Relaxed surfaces of Ti8CO4 (P-4m2)

Miller indices refer to the conventional cell with roughly a = 4.2 Å, c = 8.5 Å. A slab's termination, or an adsorbate's site, needn't be the most stable one. Unless it was free, the lattice is the bulk crystal's, which may come from another functional.

A (100) slab with H added as an adsorbate (4 C, 1 H, 16 O and 32 Ti atoms), relaxed in r2SCAN with the first 26 atoms held:
53
Lattice="-8.4596 0 0 -4.2298 -8.3704 0 0 0 21.0447" pbc="T T F"
O -6.345 -4.152 5.944
O -2.115 -4.152 5.944
O -8.46 -2.044 5.921
O -4.23 -2.044 5.921
O -10.575 -8.307 5.975
O -6.345 -8.307 5.975
Ti -8.46 -8.365 6.237
Ti -4.23 -8.365 6.237
Ti -10.575 -6.167 6.242
Ti -6.345 -6.167 6.242
Ti -6.345 -2.118 6.241
Ti -2.115 -2.118 6.241
Ti -8.46 -4.1 6.288
Ti -4.23 -4.1 6.288
Ti -10.575 -8.343 8.215
Ti -6.345 -8.343 8.215
O -10.575 -6.27 8.215
Ti -8.46 -6.279 8.215
O -6.345 -6.27 8.215
Ti -4.23 -6.279 8.215
Ti -6.345 -4.183 8.215
Ti -2.115 -4.183 8.215
Ti -8.46 -2.091 8.215
Ti -4.23 -2.091 8.215
C -4.23 0 8.215
C 0 0 8.215
Ti -8.46 -8.337 10.343
Ti -4.23 -8.327 10.342
O -10.577 -4.242 10.254
Ti -8.46 -4.219 10.344
O -6.343 -4.242 10.254
Ti -6.351 -2.198 10.324
Ti -2.108 -2.198 10.324
O -8.46 -2.083 10.316
O -4.23 -2.099 10.319
O -6.344 -0.09 10.322
O -2.116 -0.09 10.322
Ti -10.569 -6.294 10.38
Ti -6.351 -6.294 10.38
Ti -4.23 -4.241 10.36
Ti -10.572 -8.326 12.34
Ti -6.347 -8.326 12.34
Ti -10.571 -4.29 12.285
Ti -6.348 -4.29 12.285
Ti -8.46 -2.147 12.345
Ti -8.46 -6.413 12.379
Ti -4.23 -6.405 12.382
H -4.23 -4.261 12.415
Ti -4.23 -2.161 12.352
O -10.569 -6.294 12.607
O -6.35 -6.294 12.607
C -8.46 -0.105 12.62
C -4.23 -0.106 12.623

A (100) slab with N added as an adsorbate (4 C, 1 N, 16 O and 32 Ti atoms), relaxed in r2SCAN with the first 26 atoms held:
53
Lattice="-8.4596 0 0 -4.2298 -8.3704 0 0 0 21.0447" pbc="T T F"
O -6.345 -4.152 5.944
O -2.115 -4.152 5.944
O -8.46 -2.044 5.921
O -4.23 -2.044 5.921
O -10.575 -8.307 5.975
O -6.345 -8.307 5.975
Ti -8.46 -8.365 6.237
Ti -4.23 -8.365 6.237
Ti -10.575 -6.167 6.242
Ti -6.345 -6.167 6.242
Ti -6.345 -2.118 6.241
Ti -2.115 -2.118 6.241
Ti -8.46 -4.1 6.288
Ti -4.23 -4.1 6.288
Ti -10.575 -8.343 8.215
Ti -6.345 -8.343 8.215
O -10.575 -6.27 8.215
Ti -8.46 -6.279 8.215
O -6.345 -6.27 8.215
Ti -4.23 -6.279 8.215
Ti -6.345 -4.183 8.215
Ti -2.115 -4.183 8.215
Ti -8.46 -2.091 8.215
Ti -4.23 -2.091 8.215
C -4.23 0 8.215
C 0 0 8.215
Ti -8.456 -8.3 10.339
Ti -4.234 -8.3 10.339
O -10.575 -4.254 10.256
Ti -8.479 -4.245 10.331
O -6.345 -4.243 10.253
Ti -4.21 -4.245 10.331
Ti -2.115 -2.216 10.324
O -8.452 -2.084 10.322
O -4.237 -2.084 10.322
O -6.345 -0.102 10.341
O -2.115 -0.112 10.327
Ti -10.575 -6.306 10.377
Ti -6.345 -6.3 10.371
Ti -6.345 -2.201 10.361
Ti -6.345 -8.295 12.336
Ti -10.575 -4.299 12.285
Ti -6.345 -4.276 12.271
Ti -8.373 -2.116 12.349
Ti -4.317 -2.116 12.35
Ti -8.482 -6.41 12.361
Ti -4.208 -6.41 12.361
Ti -6.345 -0.093 12.378
N -6.345 -2.2 12.527
O -10.575 -6.311 12.604
O -6.345 -6.276 12.588
C -8.483 -0.097 12.605
C -4.207 -0.098 12.605

A (100) slab with N added as an adsorbate (4 C, 1 N, 16 O and 32 Ti atoms), relaxed in r2SCAN with the first 26 atoms held:
53
Lattice="-8.4596 0 0 -4.2298 -8.3704 0 0 0 21.0447" pbc="T T F"
C -8.46 -0.066 5.934
C -4.23 -0.066 5.934
O -10.575 -6.268 5.958
O -6.345 -6.268 5.958
Ti -10.575 -8.283 6.209
Ti -6.345 -8.283 6.209
Ti -8.46 -6.363 6.188
Ti -4.23 -6.363 6.188
Ti -10.575 -4.254 6.226
Ti -6.345 -4.254 6.226
Ti -8.46 -2.11 6.179
Ti -4.23 -2.11 6.179
Ti -10.575 -6.224 8.215
Ti -6.345 -6.224 8.215
Ti -8.46 -4.188 8.215
O -6.345 -4.185 8.215
Ti -4.23 -4.188 8.215
O -2.115 -4.185 8.215
O -8.46 -2.1 8.215
Ti -6.345 -2.146 8.215
O -4.23 -2.1 8.215
Ti -2.115 -2.146 8.215
Ti -8.46 -0.027 8.215
O -6.345 0 8.215
Ti -4.23 -0.027 8.215
O -2.115 0 8.215
C -8.459 -8.341 10.3
C -4.23 -8.329 10.32
O -10.581 -6.264 10.269
O -6.338 -6.264 10.269
Ti -8.46 -6.214 10.322
Ti -8.46 -2.081 10.345
Ti -4.23 -2.102 10.338
Ti -6.33 0 10.319
Ti -2.129 -0.001 10.319
Ti -4.23 -6.225 10.353
Ti -6.344 -4.144 10.354
Ti -2.115 -4.144 10.354
Ti -8.46 -4.091 12.234
Ti -8.46 -8.365 12.277
Ti -4.23 -8.291 12.303
Ti -10.676 -6.138 12.274
Ti -6.24 -6.139 12.274
Ti -4.23 -4.136 12.32
Ti -6.34 -2.091 12.273
Ti -2.121 -2.091 12.272
O -10.569 -8.317 12.529
O -6.351 -8.317 12.529
N -4.229 -6.223 12.564
O -6.361 -4.119 12.617
O -2.099 -4.118 12.617
O -8.461 -2.018 12.601
O -4.231 -2.046 12.641

A (100) slab (4 C, 16 O and 32 Ti atoms), relaxed in HSE06+D4 with the first 26 atoms held:
52
Lattice="-8.4596 0 0 -4.2298 -8.3704 0 0 0 21.0447" pbc="T T F"
O -6.345 -4.152 5.944
O -2.115 -4.152 5.944
O -8.46 -2.044 5.921
O -4.23 -2.044 5.921
O -10.575 -8.307 5.975
O -6.345 -8.307 5.975
Ti -8.46 -8.365 6.237
Ti -4.23 -8.365 6.237
Ti -10.575 -6.167 6.242
Ti -6.345 -6.167 6.242
Ti -6.345 -2.118 6.241
Ti -2.115 -2.118 6.241
Ti -8.46 -4.1 6.288
Ti -4.23 -4.1 6.288
Ti -10.575 -8.343 8.215
Ti -6.345 -8.343 8.215
O -10.575 -6.27 8.215
Ti -8.46 -6.279 8.215
O -6.345 -6.27 8.215
Ti -4.23 -6.279 8.215
Ti -6.345 -4.183 8.215
Ti -2.115 -4.183 8.215
Ti -8.46 -2.091 8.215
Ti -4.23 -2.091 8.215
C -4.23 0 8.215
C 0 0 8.215
O -10.575 -4.241 10.218
O -6.345 -4.241 10.218
Ti -8.46 -8.324 10.313
Ti -4.23 -8.324 10.313
Ti -10.575 -6.283 10.34
Ti -6.345 -6.283 10.34
Ti -8.46 -4.237 10.321
Ti -4.23 -4.237 10.321
Ti -6.345 -2.211 10.323
Ti -2.115 -2.211 10.323
O -8.46 -2.09 10.283
O -4.23 -2.09 10.283
O -6.345 -0.108 10.282
O -2.115 -0.108 10.282
Ti -10.575 -4.315 12.226
Ti -6.345 -4.315 12.226
Ti -10.575 -8.319 12.272
Ti -6.345 -8.319 12.272
Ti -8.46 -6.433 12.299
Ti -4.23 -6.433 12.299
Ti -8.46 -2.137 12.275
Ti -4.23 -2.137 12.275
O -10.575 -6.3 12.55
O -6.345 -6.3 12.55
C -8.46 -0.106 12.573
C -4.23 -0.106 12.573

A (100) slab with H added as an adsorbate (4 C, 1 H, 16 O and 32 Ti atoms), relaxed in HSE06+D4 with the first 26 atoms held:
53
Lattice="-8.4596 0 0 -4.2298 -8.3704 0 0 0 21.0447" pbc="T T F"
O -6.345 -4.152 5.944
O -2.115 -4.152 5.944
O -8.46 -2.044 5.921
O -4.23 -2.044 5.921
O -10.575 -8.307 5.975
O -6.345 -8.307 5.975
Ti -8.46 -8.365 6.237
Ti -4.23 -8.365 6.237
Ti -10.575 -6.167 6.242
Ti -6.345 -6.167 6.242
Ti -6.345 -2.118 6.241
Ti -2.115 -2.118 6.241
Ti -8.46 -4.1 6.288
Ti -4.23 -4.1 6.288
Ti -10.575 -8.343 8.215
Ti -6.345 -8.343 8.215
O -10.575 -6.27 8.215
Ti -8.46 -6.279 8.215
O -6.345 -6.27 8.215
Ti -4.23 -6.279 8.215
Ti -6.345 -4.183 8.215
Ti -2.115 -4.183 8.215
Ti -8.46 -2.091 8.215
Ti -4.23 -2.091 8.215
C -4.23 0 8.215
C 0 0 8.215
O -10.554 -4.226 10.212
Ti -8.469 -8.331 10.31
Ti -4.23 -8.317 10.304
Ti -10.582 -6.264 10.337
Ti -6.366 -6.31 10.323
O -6.316 -4.277 10.256
Ti -8.431 -4.206 10.283
Ti -4.231 -4.243 10.32
Ti -6.366 -2.232 10.302
Ti -2.122 -2.203 10.284
O -8.475 -2.066 10.309
O -4.245 -2.09 10.289
O -6.345 -0.111 10.275
O -2.11 -0.117 10.284
Ti -10.585 -8.281 12.245
Ti -10.572 -4.309 12.201
Ti -6.363 -8.309 12.268
Ti -8.458 -6.433 12.264
Ti -4.249 -6.409 12.281
Ti -6.471 -4.261 12.274
Ti -8.368 -2.146 12.309
Ti -4.204 -2.14 12.254
O -6.363 -6.282 12.515
C -8.462 -0.091 12.546
O -10.58 -6.268 12.552
C -4.242 -0.105 12.564
H -7.285 -3.123 13.495

A (100) slab with H added as an adsorbate (4 C, 1 H, 16 O and 32 Ti atoms), relaxed in HSE06+D4 with the first 26 atoms held:
53
Lattice="-8.4596 0 0 -4.2298 -8.3704 0 0 0 21.0447" pbc="T T F"
O -6.345 -4.152 5.944
O -2.115 -4.152 5.944
O -8.46 -2.044 5.921
O -4.23 -2.044 5.921
O -10.575 -8.307 5.975
O -6.345 -8.307 5.975
Ti -8.46 -8.365 6.237
Ti -4.23 -8.365 6.237
Ti -10.575 -6.167 6.242
Ti -6.345 -6.167 6.242
Ti -6.345 -2.118 6.241
Ti -2.115 -2.118 6.241
Ti -8.46 -4.1 6.288
Ti -4.23 -4.1 6.288
Ti -10.575 -8.343 8.215
Ti -6.345 -8.343 8.215
O -10.575 -6.27 8.215
Ti -8.46 -6.279 8.215
O -6.345 -6.27 8.215
Ti -4.23 -6.279 8.215
Ti -6.345 -4.183 8.215
Ti -2.115 -4.183 8.215
Ti -8.46 -2.091 8.215
Ti -4.23 -2.091 8.215
C -4.23 0 8.215
C 0 0 8.215
O -6.345 -4.262 10.221
O -10.575 -4.248 10.228
Ti -8.465 -8.313 10.309
Ti -4.224 -8.313 10.309
Ti -10.575 -6.292 10.348
Ti -6.345 -6.304 10.347
Ti -8.448 -4.242 10.317
Ti -4.241 -4.242 10.317
Ti -6.345 -2.236 10.317
Ti -2.115 -2.217 10.316
O -8.467 -2.086 10.292
O -4.222 -2.086 10.292
O -6.345 -0.139 10.295
O -2.115 -0.123 10.278
Ti -10.575 -4.32 12.239
Ti -6.345 -4.316 12.224
Ti -10.575 -8.312 12.279
Ti -6.345 -8.324 12.27
Ti -8.456 -6.442 12.315
Ti -4.233 -6.442 12.315
Ti -8.499 -2.155 12.292
Ti -4.191 -2.155 12.292
H -2.115 -2.184 12.308
O -10.575 -6.294 12.564
O -6.345 -6.29 12.558
C -8.458 -0.102 12.572
C -4.232 -0.102 12.572

A (100) slab with N added as an adsorbate (4 C, 1 N, 16 O and 32 Ti atoms), relaxed in HSE06+D4 with the first 26 atoms held:
53
Lattice="-8.4596 0 0 -4.2298 -8.3704 0 0 0 21.0447" pbc="T T F"
O -6.345 -4.152 5.944
O -2.115 -4.152 5.944
O -8.46 -2.044 5.921
O -4.23 -2.044 5.921
O -10.575 -8.307 5.975
O -6.345 -8.307 5.975
Ti -8.46 -8.365 6.237
Ti -4.23 -8.365 6.237
Ti -10.575 -6.167 6.242
Ti -6.345 -6.167 6.242
Ti -6.345 -2.118 6.241
Ti -2.115 -2.118 6.241
Ti -8.46 -4.1 6.288
Ti -4.23 -4.1 6.288
Ti -10.575 -8.343 8.215
Ti -6.345 -8.343 8.215
O -10.575 -6.27 8.215
Ti -8.46 -6.279 8.215
O -6.345 -6.27 8.215
Ti -4.23 -6.279 8.215
Ti -6.345 -4.183 8.215
Ti -2.115 -4.183 8.215
Ti -8.46 -2.091 8.215
Ti -4.23 -2.091 8.215
C -4.23 0 8.215
C 0 0 8.215
O -10.575 -4.257 10.218
O -6.345 -4.24 10.219
Ti -8.455 -8.29 10.31
Ti -4.235 -8.29 10.31
Ti -10.575 -6.305 10.334
Ti -6.345 -6.299 10.332
Ti -8.482 -4.26 10.295
Ti -4.208 -4.26 10.295
Ti -6.345 -2.203 10.314
Ti -2.115 -2.229 10.294
O -8.45 -2.084 10.29
O -4.24 -2.084 10.29
O -6.345 -0.114 10.31
O -2.115 -0.141 10.298
Ti -10.575 -4.316 12.216
Ti -6.345 -4.282 12.211
Ti -6.345 -8.277 12.276
Ti -8.489 -6.428 12.272
Ti -4.201 -6.429 12.272
Ti -8.348 -2.107 12.279
Ti -4.343 -2.107 12.279
Ti -6.345 -0.122 12.326
O -10.575 -6.321 12.532
O -6.345 -6.272 12.528
N -6.345 -2.211 12.483
C -8.488 -0.104 12.546
C -4.202 -0.104 12.546

A (101) slab (3 C, 12 O and 24 Ti atoms), relaxed in r2SCAN with the first 13 atoms held:
39
Lattice="4.2298 0 0 0 9.3785 0 0 0 25.0975" pbc="T T F"
Ti 0 4.585 11.125
O 2.115 4.609 11.138
Ti 2.115 9.301 11.139
Ti 0 1.789 12.082
Ti 2.115 6.525 12.105
C 0 3.655 13.025
Ti 2.115 3.68 13.037
Ti 0 8.342 13.024
O 2.115 8.345 13.025
Ti 2.115 0.786 13.945
O 0 0.827 13.965
Ti 0 5.522 13.968
O 2.115 5.53 13.972
O 2.115 6.808 7.39
Ti 0 6.684 7.541
Ti 2.115 1.776 7.562
Ti 0 3.541 8.418
Ti 2.115 8.402 8.491
Ti 0 0.742 9.12
C 0 5.498 9.133
Ti 2.115 5.551 9.156
O 2.115 0.897 9.35
O 0 2.65 10.22
Ti 2.115 2.751 10.19
Ti 0 7.413 10.173
O 2.115 7.371 10.239
Ti 0 2.707 14.92
O 2.115 2.699 14.879
Ti 2.115 7.385 14.889
Ti 2.115 4.653 15.897
Ti 0 9.316 15.935
Ti 2.115 1.914 16.747
Ti 0 6.543 16.659
O 2.115 6.429 16.83
C 0 1.768 16.91
Ti 2.115 8.263 17.47
Ti 0 3.629 17.558
O 2.115 3.652 17.725
O 0 8.182 17.728

A (201) slab (6 C, 24 O and 48 Ti atoms), relaxed in r2SCAN with the first 32 atoms held:
78
Lattice="4.2298 0 0 0 17.267 0 0 0 26.5039" pbc="T T F"
Ti 0 9.107 10.939
O 2.115 9.115 10.941
Ti 2.115 0.526 10.952
Ti 0 2.501 11.451
O 2.115 2.503 11.452
Ti 2.115 11.14 11.452
O 0 4.525 11.962
Ti 2.115 4.481 11.951
Ti 0 13.167 11.964
Ti 0 6.535 12.47
O 2.115 6.561 12.477
C 0 15.195 12.477
Ti 2.115 15.221 12.484
Ti 2.115 8.642 13.003
Ti 0 17.222 12.989
O 2.115 17.231 12.991
Ti 2.115 1.988 13.503
Ti 0 10.616 13.501
O 2.115 10.619 13.502
Ti 0 4.015 14.015
O 0 12.64 14.013
Ti 2.115 12.596 14.002
C 0 6.043 14.527
Ti 2.115 6.07 14.534
Ti 0 14.65 14.521
O 2.115 14.677 14.527
Ti 0 8.071 15.04
O 2.115 8.079 15.042
Ti 2.115 16.757 15.053
Ti 0 1.465 15.552
O 2.115 1.467 15.553
Ti 2.115 10.103 15.553
O 2.115 3.729 7.378
Ti 2.115 12.131 7.523
Ti 0 3.764 7.607
O 0 5.753 7.697
Ti 2.115 5.629 8.007
Ti 0 14.176 7.987
C 0 16.218 8.172
O 2.115 7.728 8.25
Ti 0 7.621 8.505
Ti 2.115 16.268 8.505
O 2.115 0.978 8.846
Ti 0 0.893 8.937
Ti 2.115 9.635 8.98
Ti 0 11.532 9.248
Ti 2.115 2.969 9.338
O 2.115 11.646 9.468
Ti 0 5.06 9.92
O 0 13.631 9.949
Ti 2.115 13.645 9.868
C 0 7.086 10.448
Ti 2.115 7.114 10.436
Ti 0 15.748 10.419
O 2.115 15.696 10.449
Ti 0 12.075 16.041
Ti 2.115 3.426 16.069
O 0 3.507 16.062
C 0 14.133 16.538
Ti 0 5.549 16.613
O 2.115 5.485 16.557
Ti 2.115 14.195 16.6
Ti 2.115 7.629 17.145
Ti 0 16.176 17.154
O 2.115 16.234 17.156
Ti 2.115 1.009 17.5
Ti 0 9.672 17.505
O 2.115 9.577 17.69
Ti 0 2.935 18.038
Ti 2.115 11.565 17.965
O 0 11.542 18.304
Ti 2.115 5.019 18.53
Ti 0 13.582 18.453
C 0 4.865 18.78
O 2.115 13.513 18.771
Ti 0 6.861 18.98
Ti 2.115 15.488 19.002
O 2.115 6.944 19.099

A (111) slab (8 C, 32 O and 64 Ti atoms), relaxed in r2SCAN:
104
Lattice="5.9818 0 0 0 17.7775 0 0 0 25.9661" pbc="T T F"
Ti 1.483 7.381 7.595
Ti 4.475 16.223 7.601
O 5.931 2.968 7.662
O 4.478 0.352 8.084
Ti 0.104 4.847 8.098
Ti 2.842 4.926 8.099
O 1.475 9.289 8.062
Ti 5.819 13.731 8.056
Ti 2.944 13.716 8.246
C 0.042 15.707 8.646
Ti 4.459 2.254 8.65
C 3.035 6.88 8.657
O 5.966 6.888 8.706
Ti 1.44 11.156 8.667
O 2.967 15.771 8.735
Ti 1.509 2.442 8.777
Ti 4.407 11.31 8.983
Ti 2.93 17.763 9.435
O 1.496 4.36 9.539
Ti 2.957 8.822 9.464
Ti 5.943 8.851 9.482
O 4.503 13.27 9.537
Ti 5.93 17.66 9.484
O 2.994 1.909 10.147
Ti 4.522 6.4 10.088
Ti 1.511 15.288 10.116
Ti 1.515 6.339 10.203
O 0.027 10.789 10.176
Ti 4.513 15.219 10.201
Ti 3.074 3.858 10.808
Ti 0.064 12.728 10.839
Ti 0.041 3.911 10.941
O 4.465 8.311 10.877
Ti 3.021 12.81 10.92
O 1.49 17.218 10.861
Ti 4.498 1.408 11.526
Ti 1.514 1.406 11.56
C 0.008 5.881 11.58
O 3.018 5.874 11.569
Ti 1.524 10.295 11.552
Ti 4.537 10.274 11.604
O 0.031 14.749 11.57
C 3.003 14.78 11.594
O 4.5 3.374 12.265
Ti 0.006 7.833 12.297
Ti 3.004 7.886 12.306
O 1.524 12.262 12.269
Ti 3.008 16.74 12.28
Ti 0.013 16.781 12.292
O 0.003 0.926 12.976
Ti 4.496 5.339 12.955
Ti 1.505 5.394 13.011
O 2.994 9.807 12.99
Ti 1.516 14.223 12.958
Ti 4.507 14.288 13.008
Ti 0.013 2.846 13.66
Ti 2.997 2.899 13.669
O 1.509 7.359 13.701
Ti 3.004 11.73 13.674
Ti 0.017 11.77 13.686
O 4.515 16.248 13.697
Ti 4.515 0.438 14.414
Ti 1.546 0.458 14.362
O 0.028 4.859 14.398
C 2.999 4.852 14.386
Ti 1.508 9.325 14.44
Ti 4.505 9.327 14.406
C 0.012 13.73 14.373
O 3.022 13.761 14.396
Ti 3.032 6.822 15.025
Ti 0.031 15.7 15.046
O 1.474 2.422 15.089
O 4.481 11.293 15.105
Ti 3.055 15.782 15.127
Ti 0.083 6.875 15.158
Ti 4.506 4.394 15.763
O 0.003 8.824 15.819
Ti 1.522 13.291 15.765
O 3.018 17.721 15.791
Ti 1.531 4.333 15.878
Ti 4.502 13.222 15.85
O 4.487 6.373 16.427
O 1.512 15.24 16.429
Ti 2.952 1.882 16.484
Ti 5.948 1.911 16.502
Ti 5.921 10.747 16.531
Ti 2.939 10.85 16.482
Ti 1.416 17.201 16.983
Ti 4.5 8.291 17.189
O 5.957 12.739 17.231
O 2.975 3.845 17.26
C 0.044 3.853 17.309
Ti 1.468 8.478 17.316
C 3.033 12.803 17.32
Ti 4.431 17.354 17.299
Ti 5.934 14.794 17.72
O 4.465 1.444 17.904
Ti 5.832 5.807 17.867
Ti 3.095 5.886 17.868
O 1.488 10.381 17.882
Ti 2.828 14.779 17.91
O 2.94 7.764 18.304
Ti 4.474 3.352 18.371
Ti 1.484 12.288 18.365

A (311) slab (8 C, 32 O and 64 Ti atoms), relaxed in r2SCAN with the first 39 atoms held:
104
Lattice="9.3785 0 0 -3.6554 12.0896 0 0 0 25.584" pbc="T T F"
Ti 1.867 0.596 10.978
O 0.033 6.644 10.977
Ti 4.777 6.618 10.986
Ti 1.883 5.768 11.304
O 6.597 5.756 11.308
Ti 4.794 11.79 11.312
Ti -0.962 4.895 11.63
O -2.735 10.914 11.64
Ti 1.949 10.917 11.639
O 0.954 3.988 11.969
Ti 5.641 3.989 11.968
Ti -0.871 10.032 11.969
C 3.815 10.033 11.969
Ti 2.869 3.081 12.307
O 7.504 3.107 12.298
Ti 5.682 9.149 12.299
Ti -0.024 2.231 12.625
O 4.689 2.22 12.629
Ti 2.886 8.253 12.633
Ti 6.509 1.358 12.951
Ti 0.041 7.38 12.959
O 4.736 7.377 12.96
Ti 3.733 0.453 13.289
O 8.425 0.452 13.289
C 1.908 6.496 13.289
Ti 6.599 6.495 13.29
Ti 3.774 5.613 13.619
Ti -2.694 11.634 13.628
O 1.941 11.66 13.618
O -0.874 10.773 13.95
Ti 3.791 10.784 13.945
Ti 0.978 4.716 13.954
O 2.828 3.841 14.281
Ti 7.512 3.843 14.28
Ti 0.946 9.911 14.272
C 0 2.96 14.61
Ti 4.692 2.959 14.611
Ti -1.83 9.006 14.61
O 2.862 9.005 14.61
Ti 4.833 10.123 7.548
O -2.793 9.247 7.594
Ti 1.994 9.394 7.792
C 3.769 8.457 7.859
O 1.133 2.157 8.075
Ti -1.015 8.68 8.148
Ti 5.701 2.43 8.344
O 7.431 1.5 8.367
O 4.649 0.686 8.547
Ti 5.633 7.691 8.467
Ti 2.898 1.623 8.567
Ti -0.107 0.909 8.707
Ti 2.94 6.791 8.823
O 4.732 5.885 8.91
Ti 0.018 6.001 9.05
Ti 2.781 11.935 8.974
C 1.852 5.049 9.142
Ti 0.134 11.084 9.33
O 4.745 11.117 9.304
Ti 6.497 5.091 9.41
Ti 3.734 4.212 9.621
Ti -2.705 10.222 9.567
O 1.966 10.122 9.677
Ti 0.999 3.296 9.895
Ti 3.873 9.287 9.979
O -0.879 9.365 10.034
Ti 7.475 2.398 10.297
Ti 0.923 8.433 10.302
O 2.802 2.425 10.375
C -0.023 1.514 10.622
Ti -1.847 7.562 10.634
Ti 4.679 1.466 10.658
O 2.836 7.556 10.683
Ti 1.9 2.044 14.937
O 0.063 8.079 14.959
Ti 4.756 8.106 14.971
O 6.648 7.176 15.196
Ti 8.469 1.174 15.272
Ti 1.93 7.148 15.365
O 0.932 0.238 15.559
Ti 5.605 0.335 15.57
Ti -0.918 6.279 15.709
C 3.804 11.513 15.904
O 0.958 5.372 16.026
Ti 5.681 5.412 15.972
Ti -0.856 11.438 16.006
Ti 2.886 4.512 16.205
Ti 5.625 10.625 16.288
O 7.557 4.561 16.406
Ti -0.004 3.61 16.468
Ti 2.923 9.71 16.608
O 4.713 3.72 16.709
Ti 6.538 2.809 16.768
Ti 0.105 8.769 16.868
Ti 3.809 1.907 17.027
Ti 6.537 8.015 16.981
O 4.758 8.921 17.063
C 1.932 8.038 17.289
Ti 1.022 0.969 17.409
O 8.517 1.998 17.39
Ti 3.765 7.194 17.379
Ti 7.415 0.281 17.684
O 5.617 1.163 17.678
O 2.839 0.398 17.923
Ti 0.887 11.444 17.936

A (105) slab (7 C, 28 O and 56 Ti atoms), relaxed in r2SCAN with the first 32 atoms held:
91
Lattice="4.2298 0 0 0 22.7452 0 0 0 25.2396" pbc="T T F"
Ti 0 9.324 10.879
Ti 2.115 20.716 10.928
Ti 0 2.653 11.264
O 2.115 2.654 11.267
C 0 14.027 11.267
Ti 2.115 14.037 11.292
Ti 2.115 7.338 11.606
O 0 7.354 11.649
Ti 0 18.729 11.655
O 2.115 18.733 11.663
Ti 2.115 0.689 12.048
Ti 0 12.05 12.02
O 2.115 12.06 12.045
Ti 0 5.391 12.436
Ti 2.115 16.783 12.484
C 0 10.094 12.824
Ti 2.115 10.104 12.849
Ti 0 21.465 12.821
O 2.115 21.466 12.824
O 0 3.421 13.206
Ti 2.115 3.405 13.163
Ti 0 14.796 13.212
O 2.115 14.8 13.22
Ti 0 8.117 13.576
O 2.115 8.127 13.602
Ti 2.115 19.501 13.604
Ti 0 1.458 13.992
Ti 2.115 12.85 14.041
C 0 6.161 14.38
Ti 2.115 6.171 14.406
Ti 0 17.532 14.378
O 2.115 17.533 14.38
O 2.115 1.062 7.461
Ti 0 0.992 7.563
Ti 2.115 12.338 7.601
Ti 0 17.059 7.863
Ti 2.115 5.722 8.032
O 2.115 10.367 7.972
C 0 21.822 7.953
Ti 0 10.483 8.305
Ti 2.115 21.919 8.269
O 2.115 3.805 8.423
O 0 15.232 8.506
Ti 2.115 15.233 8.668
Ti 0 3.889 8.755
Ti 0 20.021 8.941
O 2.115 19.998 8.946
Ti 2.115 8.641 9.003
Ti 2.115 1.977 9.319
Ti 0 13.317 9.263
C 0 17.985 9.636
Ti 0 6.631 9.679
O 2.115 6.665 9.718
Ti 2.115 18.094 9.677
Ti 2.115 11.258 9.988
O 0 11.3 10.141
Ti 0 22.703 10.074
O 2.115 22.685 10.115
Ti 2.115 4.63 10.483
Ti 0 16.014 10.481
O 2.115 16.046 10.539
O 2.115 10.875 14.728
Ti 2.115 22.17 14.739
Ti 0 10.847 14.783
O 0 22.223 14.774
Ti 0 4.185 15.141
O 2.115 4.167 15.072
Ti 2.115 15.547 15.21
Ti 2.115 8.899 15.689
Ti 0 20.199 15.751
O 2.115 13.554 15.927
C 0 2.259 16.048
Ti 2.115 2.264 16.094
Ti 0 13.559 16.106
Ti 2.115 18.239 16.205
Ti 0 6.926 16.301
O 2.115 6.973 16.414
O 0 18.242 16.443
Ti 0 0.209 16.613
Ti 2.115 11.578 16.601
O 2.115 0.321 16.77
Ti 2.115 5.038 16.905
Ti 0 16.266 16.875
Ti 0 9.8 17.348
Ti 2.115 21.266 17.477
O 2.115 9.869 17.564
C 0 21.174 17.607
Ti 0 3.476 17.696
Ti 2.115 14.364 17.7
O 2.115 3.368 17.936
O 0 14.614 17.939

A (111) slab (4 C, 16 O and 32 Ti atoms), relaxed in r2SCAN with the first 17 atoms held:
52
Lattice="5.9818 0 0 2.9909 8.8887 0 0 0 25.9569" pbc="T T F"
Ti 1.495 2.429 11.565
Ti 4.486 2.434 11.566
C 2.991 6.876 11.566
O 5.982 6.876 11.566
Ti 2.991 0.008 12.288
O 1.495 4.395 12.267
Ti 2.991 8.845 12.269
O 2.991 1.928 12.974
Ti 7.477 6.347 12.965
Ti 4.486 6.399 12.983
Ti 2.991 3.849 13.66
Ti 5.982 3.9 13.678
O 4.486 8.35 13.681
Ti 1.495 1.428 14.383
Ti 4.486 1.423 14.381
O 2.991 5.87 14.382
C 5.982 5.87 14.382
Ti 4.45 8.371 7.587
Ti 5.815 5.871 8.036
O 1.466 1.391 8.057
Ti 2.94 5.839 8.214
C 6.008 7.846 8.63
Ti 1.446 3.268 8.666
O 2.953 7.884 8.716
Ti 4.42 3.447 8.951
Ti 2.945 0.916 9.446
Ti 5.927 0.973 9.462
O 4.485 5.403 9.513
Ti 7.476 7.419 10.104
O 5.998 2.903 10.167
Ti 4.493 7.347 10.183
Ti 6.029 4.852 10.812
O 4.455 0.453 10.868
Ti 2.999 4.914 10.894
Ti 6.011 7.834 15.015
O 4.466 3.41 15.081
Ti 3.054 7.884 15.129
O 5.979 0.939 15.794
Ti 7.489 5.402 15.757
Ti 4.511 5.34 15.861
O 7.471 7.378 16.415
Ti 2.934 2.933 16.452
Ti 5.916 2.86 16.499
Ti 4.491 0.405 17.173
O 5.955 4.835 17.248
Ti 1.459 0.561 17.284
C 3.029 4.859 17.288
O 1.486 2.461 17.844
Ti 2.834 6.812 17.85
Ti 6.082 6.879 17.858
O 5.927 8.76 18.284
Ti 1.489 4.361 18.353
